Relaxed point defects in KPt4Pd4Si8 (P4)

Each is one defect in a periodic cell, named by the atoms that it adds and removes. Nearby atoms may have rearranged, and its site needn't be the most stable one. Unless it was free, the lattice is the bulk crystal's, which may come from another functional.

One interstitial He atom (HeK4Pd16Pt16Si32), relaxed in r2SCAN with the lattice free:
69
Lattice="-8.301 -8.301 0 8.301 0 -9.2182 16.602 -16.602 -18.4365" pbc="T T T"
Si 17.495 -21.66 -25.415
Pt 13.891 -23.454 -23.114
Si 15.638 -21.71 -23.108
Si 17.563 -19.792 -23.107
Pt 15.153 -19.313 -23.114
Pt 19.314 -18.047 -23.117
Si 19.795 -15.638 -23.108
K 16.602 -16.602 -21.666
Pd 11.011 -23.364 -20.797
Pd 13.892 -18.141 -20.797
Si 17.498 -13.362 -20.806
Pt 9.743 -22.194 -18.505
Si 9.263 -19.793 -18.499
Pt 11.01 -18.044 -18.505
Si 13.411 -17.564 -18.499
Si 11.495 -15.636 -18.5
Pt 13.891 -15.153 -18.507
Si 15.636 -13.408 -18.5
Pt 15.153 -11.012 -18.507
K 8.301 -16.602 -17.066
Pd 6.76 -22.192 -16.19
Si 7.396 -19.843 -16.197
Pd 9.818 -19.295 -16.188
Si 11.544 -17.495 -16.197
Si 13.361 -15.697 -16.197
Pd 11.012 -15.061 -16.19
Si 9.206 -13.361 -16.197
Pd 13.891 -9.842 -16.19
Si 5.108 -17.566 -13.89
Pt 5.589 -15.157 -13.899
Pt 9.75 -13.891 -13.895
Si 7.34 -13.412 -13.889
Si 9.265 -11.494 -13.89
Pt 6.856 -11.013 -13.899
Pt 11.012 -9.75 -13.895
Si 11.491 -7.34 -13.889
K 8.301 -8.301 -12.448
Si 3.24 -17.498 -11.588
Si 5.061 -15.705 -11.588
Pd 2.71 -15.062 -11.582
Pd 6.761 -13.892 -11.582
Si 7.404 -11.541 -11.588
Pd 9.84 -11.011 -11.579
Pd 5.591 -9.841 -11.582
Si 9.198 -5.061 -11.588
Pt 1.449 -13.891 -9.289
Si 0.966 -11.495 -9.282
Pt 2.711 -9.75 -9.289
Si 5.107 -9.267 -9.282
Si 3.191 -7.339 -9.281
Pt 5.592 -6.859 -9.287
Si 7.339 -5.11 -9.281
Pt 6.859 -2.709 -9.287
K 0 -8.301 -7.848
He 4.15 -4.15 -7.463
Pd -1.517 -13.909 -6.97
Si -0.893 -11.544 -6.979
Pd 1.541 -11.012 -6.972
Si 3.241 -9.206 -6.979
Si 5.058 -7.408 -6.979
Pd 2.693 -6.784 -6.97
Pd 5.608 -1.517 -6.97
Si -3.19 -9.262 -4.671
Pt 1.445 -5.589 -4.681
Si -5.061 -9.198 -2.37
Si -3.24 -7.405 -2.369
Pd -1.539 -5.591 -2.361
Si -0.896 -3.24 -2.369
Pd 1.54 -2.71 -2.364
